Relaxed surfaces of InScTiO5 (Pnma)

Miller indices refer to the conventional cell with roughly a = 7.1 Å, b = 3.5 Å, c = 14.7 Å. A slab's termination, or an adsorbate's site, needn't be the most stable one. Unless it was free, the lattice is the bulk crystal's, which may come from another functional.

A (101) slab (8 In, 40 O, 8 Sc and 8 Ti atoms), relaxed in r2SCAN:
64
Lattice="3.4495 0 0 0 16.4995 0 0 0 27.6022" pbc="T T F"
O 2.587 4.442 6.985
O 0.862 6.696 7.361
Ti 0.862 4.921 7.51
O 0.862 9.229 7.665
Sc 2.587 8.077 7.793
O 2.587 11.37 7.935
Ti 0.862 11.02 8.527
O 0.862 15.423 8.96
O 2.587 1.832 9.126
O 0.862 4.682 9.351
In 2.587 14.272 9.467
O 0.862 12.768 9.563
O 2.587 7.627 9.744
Sc 0.862 0.819 9.751
O 0.862 10.131 10.144
In 2.587 3.497 10.41
In 0.862 6.483 10.714
O 2.587 16.456 10.954
Sc 2.587 9.363 11.109
O 0.862 2.501 11.296
O 2.587 5.411 11.478
O 2.587 13.795 11.575
In 0.862 12.482 11.767
O 0.862 8.255 12.003
O 2.587 11.088 12.166
Ti 2.587 15.63 12.547
O 0.862 15.268 13.017
Sc 0.862 2.107 13.306
O 2.587 3.444 13.398
O 0.862 5.823 13.464
O 2.587 0.842 13.596
Ti 2.587 5.212 13.624
Ti 0.862 8.078 13.979
O 0.862 12.447 14.006
O 2.587 7.467 14.138
O 0.862 9.845 14.204
Sc 2.587 11.183 14.296
O 2.587 14.521 14.586
Ti 0.862 14.159 15.055
O 0.862 2.202 15.437
O 2.587 5.034 15.599
In 2.587 0.807 15.836
O 0.862 15.994 16.027
O 0.862 7.879 16.125
O 2.587 10.788 16.306
Sc 0.862 3.927 16.493
O 0.862 13.333 16.648
In 2.587 6.806 16.889
In 0.862 9.793 17.192
O 2.587 3.159 17.459
O 0.862 5.663 17.858
Sc 2.587 12.471 17.851
O 2.587 0.522 18.04
In 0.862 15.517 18.136
O 2.587 8.608 18.251
O 0.862 11.458 18.477
O 2.587 14.367 18.642
Ti 2.587 2.27 19.075
O 0.862 1.92 19.668
Sc 0.862 5.213 19.809
O 2.587 4.06 19.937
Ti 2.587 8.368 20.093
O 2.587 6.594 20.241
O 0.862 8.847 20.617

A (100) slab (8 In, 40 O, 8 Sc and 8 Ti atoms), relaxed in r2SCAN:
64
Lattice="3.4495 0 0 0 14.8078 0 0 0 31.286" pbc="T T F"
O 2.587 2.424 7.556
Sc 0.862 3.455 7.929
O 2.587 4.938 8.237
O 0.862 14.76 9.07
In 2.587 1.12 9.275
O 0.862 6.839 9.428
Ti 2.587 6.162 9.528
O 0.862 2.734 9.764
O 2.587 8.264 10.434
O 2.587 12.309 10.704
In 0.862 13.543 10.791
O 2.587 5.186 11.103
Ti 0.862 8.405 11.083
O 2.587 0.165 11.34
Sc 0.862 3.724 11.505
O 0.862 10.055 11.77
O 2.587 2.751 12.126
Sc 2.587 11.221 12.362
O 0.862 7.392 12.621
Ti 2.587 1.117 12.991
O 0.862 12.487 12.95
In 2.587 5.989 13.285
O 0.862 0.662 13.37
O 0.862 4.713 13.387
O 2.587 10.063 14.202
O 2.587 14.152 14.436
Ti 0.862 13.551 14.505
In 0.862 8.656 14.593
O 2.587 2.265 14.779
O 2.587 7.363 14.874
Sc 0.862 3.507 15.157
O 2.587 4.746 15.598
O 0.862 12.15 15.688
Sc 2.587 10.911 16.129
O 0.862 14.767 16.412
O 0.862 9.669 16.507
In 2.587 1.252 16.693
Ti 2.587 6.147 16.781
O 0.862 6.748 16.85
O 0.862 2.659 17.084
O 2.587 8.066 17.916
O 2.587 12.117 17.899
In 0.862 13.393 18.001
O 2.587 5.083 18.336
Ti 0.862 8.521 18.294
O 2.587 14.796 18.665
Sc 0.862 3.817 18.924
O 0.862 10.155 19.16
O 2.587 2.651 19.516
Sc 2.587 11.128 19.781
O 0.862 7.569 19.946
Ti 2.587 1.002 20.203
O 0.862 12.59 20.183
In 2.587 6.14 20.495
O 0.862 4.905 20.582
O 0.862 0.86 20.852
O 2.587 10.138 21.522
Ti 0.862 13.566 21.758
O 2.587 14.243 21.858
In 0.862 8.524 22.011
O 2.587 7.356 22.216
O 0.862 12.342 23.049
Sc 2.587 10.858 23.357
O 0.862 9.828 23.73

A (102) slab (8 In, 40 O, 8 Sc and 8 Ti atoms), relaxed in r2SCAN:
64
Lattice="3.4495 0 0 0 20.7634 0 0 0 26.0299" pbc="T T F"
O 2.587 20.045 7.526
O 0.862 17.15 8.247
Sc 0.862 19.165 8.441
In 2.587 1.101 8.496
O 2.587 3.116 8.552
O 2.587 12.927 8.58
O 0.862 10.779 8.946
In 2.587 16.163 9.079
Ti 0.862 12.751 9.25
Sc 2.587 9.721 9.401
O 0.862 0.409 9.477
O 0.862 8.263 9.503
O 0.862 14.811 9.632
O 2.587 6.123 9.754
O 2.587 18.783 9.813
Ti 2.587 3.799 10.22
Ti 0.862 6.62 10.239
O 0.862 4.481 10.489
O 2.587 2.143 11.029
O 0.862 12.459 11.034
O 2.587 16.461 11.224
O 2.587 9.909 11.4
Sc 0.862 0.88 11.492
Ti 2.587 18.522 11.595
In 0.862 15.247 11.791
O 0.862 7.138 12.086
O 2.587 20.484 12.092
O 0.862 18.321 12.15
Sc 2.587 12.023 12.308
In 0.862 9.28 12.596
O 2.587 14.045 12.599
O 2.587 4.429 12.703
O 0.862 11.233 13.327
O 0.862 1.617 13.431
In 2.587 6.382 13.433
Sc 0.862 3.639 13.722
O 2.587 8.524 13.944
O 0.862 15.941 13.938
O 2.587 18.104 13.88
In 2.587 0.415 14.239
Ti 0.862 17.903 14.435
Sc 2.587 14.782 14.538
O 0.862 5.753 14.629
O 0.862 19.964 14.806
O 2.587 3.203 14.996
O 0.862 13.519 15.001
O 2.587 11.181 15.541
Ti 2.587 9.042 15.791
Ti 0.862 11.863 15.809
O 0.862 17.643 16.217
O 0.862 9.539 16.276
O 2.587 0.851 16.398
O 2.587 7.399 16.527
Sc 0.862 5.941 16.629
O 2.587 15.252 16.553
Ti 2.587 2.911 16.78
In 0.862 20.262 16.951
O 2.587 4.883 17.084
O 0.862 2.735 17.45
O 0.862 12.546 17.478
In 0.862 14.561 17.534
Sc 2.587 17.26 17.589
O 2.587 19.275 17.783
O 0.862 16.381 18.504

A (201) slab (12 In, 60 O, 12 Sc and 12 Ti atoms), relaxed in r2SCAN with the first 50 atoms held:
96
Lattice="3.4495 0 0 0 30.4967 0 0 0 27.6412" pbc="T T F"
In 0.862 13.347 11.313
Ti 0.862 28.66 11.341
O 2.587 11.91 11.368
O 2.587 14.72 11.351
O 2.587 17.459 11.441
Ti 2.587 5.843 11.568
In 2.587 21.048 11.623
O 0.862 6.423 11.669
O 2.587 25.128 11.867
O 0.862 19.749 12.241
O 2.587 7.958 12.439
Ti 0.862 8.537 12.539
In 0.862 23.829 12.484
O 0.862 2.47 12.74
O 0.862 27.418 12.667
In 2.587 1.033 12.795
Ti 2.587 16.217 12.766
O 0.862 30.157 12.757
O 0.862 10.252 13.138
O 0.862 15.75 13.124
O 2.587 22.63 13.154
O 2.587 5.223 13.468
Sc 2.587 11.485 13.46
O 0.862 12.85 13.479
Sc 2.587 26.474 13.523
Sc 0.862 4.023 14.118
O 2.587 17.647 14.162
Sc 0.862 19.011 14.182
O 0.862 25.274 14.173
O 0.862 7.867 14.487
O 2.587 14.747 14.517
O 2.587 20.245 14.503
In 0.862 29.464 14.847
O 2.587 0.34 14.884
Ti 0.862 14.28 14.875
O 2.587 28.027 14.902
O 2.587 3.079 14.975
Ti 2.587 21.96 15.102
In 2.587 6.667 15.157
O 0.862 22.539 15.203
O 2.587 10.748 15.401
O 0.862 5.369 15.774
In 0.862 9.449 16.018
O 2.587 24.074 15.972
Ti 0.862 24.653 16.073
O 0.862 13.038 16.2
Ti 2.587 1.837 16.3
O 0.862 15.777 16.29
In 2.587 17.15 16.328
O 0.862 18.586 16.273
O 2.587 12.961 7.222
Ti 0.862 12.844 7.941
O 2.587 22.594 8.45
O 2.587 8.908 8.488
O 0.862 11.433 9.007
Ti 0.862 22.951 9.057
In 0.862 7.721 9.173
O 0.862 14.22 9.18
O 0.862 16.942 9.205
O 0.862 24.698 9.306
In 2.587 15.807 9.541
O 2.587 6.569 9.707
Sc 2.587 10.334 9.851
O 2.587 19.706 10.002
Sc 2.587 26.002 10.021
O 0.862 27.106 10.063
Sc 0.862 18.612 10.451
O 2.587 1.603 10.715
O 0.862 9.288 10.712
Sc 0.862 2.761 10.769
O 0.862 22.36 10.839
O 2.587 29.068 10.846
O 2.587 4.137 10.923
O 0.862 26.359 16.719
O 0.862 1.429 16.796
O 2.587 8.137 16.802
O 2.587 21.209 16.929
Sc 2.587 27.736 16.872
O 0.862 28.893 16.926
Sc 2.587 11.885 17.19
O 2.587 3.391 17.579
Sc 0.862 4.494 17.621
O 0.862 10.791 17.64
Sc 0.862 20.163 17.79
O 0.862 23.928 17.935
In 0.862 14.689 18.1
O 2.587 5.798 18.335
O 2.587 13.555 18.437
O 2.587 16.277 18.461
In 2.587 22.776 18.468
Ti 2.587 7.546 18.584
O 2.587 19.064 18.635
O 0.862 7.902 19.191
O 0.862 21.589 19.154
Ti 2.587 17.653 19.7
O 0.862 17.536 20.419
